Relaxed crystal structures

Pd5As3 (I-43m), relaxed in r2SCAN+rVV10:
{"group": "I-43m", "cell": {"a": 8.181}, "sites": [["Pd", "8c", 0.19, 0.19, 0.19], ["Pd", "12d", 0.25, 0.5, 0], ["As", "12e", 0.3163, 0, 0]]}

Pd5As3 (Pbam), relaxed in r2SCAN+rVV10:
{"group": "Pbam", "cell": {"a": 5.962, "b": 10.908, "c": 3.934}, "sites": [["Pd", "2c", 0, 0.5, 0], ["Pd", "4h", 0.3665, 0.3829, 0.5], ["Pd", "4g", 0.1952, 0.2099, 0], ["As", "2a", 0, 0, 0], ["As", "4h", 0.4585, 0.1572, 0.5]]}

Pd5As3 (Pnma), relaxed in r2SCAN+rVV10:
{"group": "Pnma", "cell": {"a": 11.308, "b": 7.195, "c": 6.295}, "sites": [["Pd", "8d", 0.1253, 0.047, 0.6291], ["Pd", "4c", 0.2134, 0.25, 0.2609], ["Pd", "4c", 0.329, 0.25, 0.8281], ["Pd", "4c", 0.0131, 0.25, -0.0214], ["As", "8d", 0.1629, 0.9797, 0.0152], ["As", "4c", 0.9956, 0.25, 0.3997]]}

Pd5As3 (Imm2), relaxed in r2SCAN+rVV10:
{"group": "Imm2", "cell": {"a": 3.35, "b": 12.065, "c": 6.506}, "sites": [["Pd", "2a", 0, 0, 0.635], ["As", "2a", 0, 0, 0.0206], ["Pd", "4d", 0, 0.1452, 0.2782], ["Pd", "4d", 0.5, 0.1411, 0.9219], ["As", "4d", 0.5, 0.1758, 0.5458]]}

Pd5As3 (P3121), relaxed in r2SCAN+rVV10:
{"group": "P3_121", "cell": {"a": 6.417, "c": 10.978}, "sites": [["Pd", "6c", 0.2678, 0.0025, -0.0005], ["Pd", "3b", 0.6114, 0, "5/6"], ["Pd", "6c", 0.6023, -0.0084, 0.1631], ["As", "6c", 0.3681, 0.6765, -0.0022], ["As", "3b", 0.9994, 0, "5/6"]]}

Pd5As3 (Pmc21), relaxed in r2SCAN+rVV10:
{"group": "Pmc2_1", "cell": {"a": 3.568, "b": 11.102, "c": 6.537}, "sites": [["Pd", "2b", 0.5, 0.0526, 0.297], ["Pd", "2a", 0, 0.1308, 0.6301], ["Pd", "2a", 0, 0.2575, 0.2391], ["Pd", "2b", 0.5, 0.2718, 0.8858], ["Pd", "2b", 0.5, 0.4647, 0.3008], ["As", "2a", 0, 0.0825, 0.0019], ["As", "2b", 0.5, 0.2735, 0.5085], ["As", "2a", 0, 0.4256, -0.0091]]}

Pd5As3 (P4/ncc), relaxed in r2SCAN+rVV10:
{"group": "P4/ncc", "origin": 1, "cell": {"a": 6.371, "c": 12.412}, "sites": [["Pd", "4c", 0, 0.5, 0.2767], ["Pd", "16g", 0.1863, 0.1299, 0.4119], ["As", "4c", 0, 0.5, 0.484], ["As", "8f", 0.3614, 0.3614, 0.25]]}

Pd5As3 (C2/c), relaxed in r2SCAN+rVV10:
{"group": "C2/c", "cell": {"a": 11.86, "b": 7.429, "c": 5.924, "beta": 95.25}, "sites": [["Pd", "4a", 0, 0, 0], ["Pd", "8f", 0.3325, 0.0694, 0.0391], ["Pd", "8f", 0.3379, 0.6973, 0.1741], ["As", "4e", 0, 0.4152, 0.25], ["As", "8f", 0.3431, 0.3585, 0.2498]]}

Pd5As3 (C2), relaxed in r2SCAN+rVV10:
{"group": "C2", "cell": {"a": 11.737, "b": 7.234, "c": 6.12, "beta": 93.7}, "sites": [["Pd", "4c", 0.0182, 0, 0.2399], ["Pd", "4c", 0.1475, 0.697, 0.1023], ["Pd", "4c", 0.1595, 0.4605, 0.7296], ["Pd", "4c", 0.1738, 0.3079, 0.1942], ["Pd", "4c", 0.1854, 0.0815, 0.5723], ["As", "2a", 0, 0.4644, 0], ["As", "2b", 0, 0.2817, 0.5], ["As", "4c", 0.1291, 0.7487, 0.5039], ["As", "4c", 0.1717, 0.0214, 0.9749]]}

Pd2As (Cmc21), relaxed in r2SCAN+rVV10:
{"group": "Cmc2_1", "cell": {"a": 3.329, "b": 16.847, "c": 6.579}, "sites": [["Pd", "4a", 0.5, 0.0376, 0.297], ["Pd", "4a", 0, 0.0851, 0.6325], ["Pd", "4a", 0, 0.1741, 0.2651], ["Pd", "4a", 0.5, 0.1709, 0.9135], ["As", "4a", 0, 0.0585, 0.004], ["As", "4a", 0.5, 0.2036, 0.5346]]}

Pd5As3 (Cmc21), relaxed in r2SCAN+rVV10:
{"group": "Cmc2_1", "cell": {"a": 3.23, "b": 23.309, "c": 6.809}, "sites": [["Pd", "4a", 0, 0.0224, 0.843], ["Pd", "4a", 0.5, 0.069, 0.1953], ["Pd", "4a", 0, 0.1284, 0.6146], ["Pd", "4a", 0.5, 0.2005, 0.8942], ["Pd", "4a", 0, 0.1873, 0.251], ["As", "4a", 0.5, 0.0428, 0.5568], ["As", "4a", 0, 0.1203, -0.0232], ["As", "4a", 0.5, 0.2168, 0.5213]]}

Pd5As3 (Pmmn), relaxed in r2SCAN+rVV10:
{"group": "Pmmn", "origin": 1, "cell": {"a": 3.421, "b": 11.176, "c": 6.787}, "sites": [["Pd", "2a", 0, 0, 0.8352], ["As", "2a", 0, 0, 0.2006], ["Pd", "4e", 0, 0.1456, 0.4678], ["Pd", "4e", 0.5, 0.162, 0.1032], ["As", "4e", 0.5, 0.1677, 0.7396]]}

Pd5As3 (P21/m), relaxed in r2SCAN+rVV10:
{"group": "P2_1/m", "cell": {"a": 33.81, "b": 3.454, "c": 6.581, "beta": 91.74}, "sites": [["Pd", "2e", 0.0343, 0.75, 0.4755], ["Pd", "2e", 0.0208, 0.25, 0.1367], ["As", "2e", 0.031, 0.25, 0.7551], ["Pd", "2e", 0.0772, 0.75, -0.0413], ["Pd", "2e", 0.0994, 0.25, 0.6231], ["As", "2e", 0.0902, 0.25, 0.2533], ["Pd", "2e", 0.1444, 0.25, -0.0046], ["Pd", "2e", 0.1418, 0.75, 0.3475], ["As", "2e", 0.1583, 0.75, 0.7321], ["Pd", "2e", 0.2853, 0.25, 0.488], ["Pd", "2e", 0.2629, 0.75, 0.1467], ["As", "2e", 0.2743, 0.75, 0.7793], ["Pd", "2e", 0.2186, 0.75, 0.5068], ["Pd", "2e", 0.2213, 0.25, 0.8571], ["As", "2e", 0.2057, 0.25, 0.2379], ["Pd", "2e", 0.327, 0.25, 0.0111], ["Pd", "2e", 0.3434, 0.75, 0.6752], ["As", "2e", 0.332, 0.75, 0.2965], ["Pd", "2e", 0.3951, 0.75, 0.0932], ["Pd", "2e", 0.3889, 0.25, 0.4306], ["As", "2e", 0.3965, 0.25, 0.8243], ["Pd", "2e", 0.4603, 0.75, 0.8237], ["As", "2e", 0.4404, 0.75, 0.4535], ["As", "2e", 0.4871, 0.75, 0.1843]]}

Pd5As3 (Amm2), relaxed in r2SCAN+rVV10:
{"group": "Amm2", "cell": {"a": 3.45, "b": 11.514, "c": 6.488}, "sites": [["Pd", "2a", 0, 0, 0], ["Pd", "4d", 0, 0.2015, 0.2534], ["Pd", "4e", 0.5, 0.1226, 0.5912], ["As", "2a", 0, 0, 0.4104], ["As", "4e", 0.5, 0.1661, 0.9686]]}

Pd5As3 (Amm2), relaxed in r2SCAN+rVV10:
{"group": "Amm2", "cell": {"a": 3.66, "b": 11.377, "c": 6.483}, "sites": [["Pd", "2a", 0, 0, 0.26], ["Pd", "4d", 0, 0.1285, 0.8664], ["Pd", "4e", 0.5, 0.2022, 0.1986], ["As", "2b", 0.5, 0, -0.0105], ["As", "4d", 0, 0.1675, 0.4931]]}

Pd5As3 (Pmm2), relaxed in r2SCAN+rVV10:
{"group": "Pmm2", "cell": {"a": 3.684, "b": 11.129, "c": 6.342}, "sites": [["As", "1c", 0.5, 0, 0.98], ["Pd", "1a", 0, 0, 0.2362], ["Pd", "2h", 0.5, 0.197, 0.1754], ["Pd", "1c", 0.5, 0, 0.5938], ["As", "2g", 0, 0.1567, 0.5244], ["As", "1d", 0.5, 0.5, 0.5127], ["Pd", "1b", 0, 0.5, 0.7818], ["Pd", "2g", 0, 0.3619, 0.3817], ["Pd", "2h", 0.5, 0.2898, 0.7158], ["Pd", "1d", 0.5, 0.5, 0.119], ["As", "2g", 0, 0.315, -0.0011]]}

Pd5As3 (Pm), relaxed in r2SCAN+rVV10:
{"group": "Pm", "cell": {"a": 16.878, "b": 3.422, "c": 6.563, "beta": 88.05}, "sites": [["Pd", "1b", 0.0376, 0.5, 0.297], ["Pd", "1a", 0.0847, 0, 0.6314], ["As", "1a", 0.1685, 0, 0.2883], ["Pd", "1b", 0.1587, 0.5, 0.9693], ["As", "1a", 0.0427, 0, -0.0053], ["As", "1b", 0.2084, 0.5, 0.601], ["Pd", "1b", 0.9547, 0.5, 0.7963], ["Pd", "1a", 0.9093, 0, 0.1519], ["Pd", "1a", 0.8208, 0, 0.7972], ["Pd", "1b", 0.8277, 0.5, 0.4459], ["As", "1a", 0.9373, 0, 0.5178], ["As", "1b", 0.7921, 0.5, 0.0671], ["Pd", "1a", 0.5368, 0, 0.3628], ["Pd", "1b", 0.5838, 0.5, 0.6915], ["Pd", "1b", 0.672, 0.5, 0.3155], ["Pd", "1a", 0.6675, 0, 0.9654], ["As", "1b", 0.5598, 0.5, 0.065], ["As", "1a", 0.6993, 0, 0.5793], ["Pd", "1a", 0.4598, 0, 0.8622], ["Pd", "1b", 0.4192, 0.5, 0.2012], ["Pd", "1b", 0.3239, 0.5, 0.8253], ["Pd", "1a", 0.3282, 0, 0.478], ["As", "1b", 0.443, 0.5, 0.5725], ["As", "1a", 0.3177, 0, 0.092]]}

Pd5As3 (P21/m), relaxed in r2SCAN+rVV10:
{"group": "P2_1/m", "cell": {"a": 6.751, "b": 10.835, "c": 7.269, "beta": 103.29}, "sites": [["Pd", "2e", 0.047, 0.25, 0.1652], ["Pd", "2e", 0.5426, 0.25, 0.1922], ["Pd", "4f", 0.1114, 0.1169, 0.5203], ["Pd", "4f", 0.2605, 0.1166, 0.9141], ["Pd", "4f", 0.3022, 0.6178, 0.0895], ["Pd", "4f", 0.3483, 0.613, 0.4755], ["As", "2e", 0.4251, 0.25, 0.6967], ["As", "2e", 0.9452, 0.25, 0.7679], ["As", "4f", 0.1855, 0.5803, 0.7466], ["As", "4f", 0.3174, 0.08, 0.2695]]}
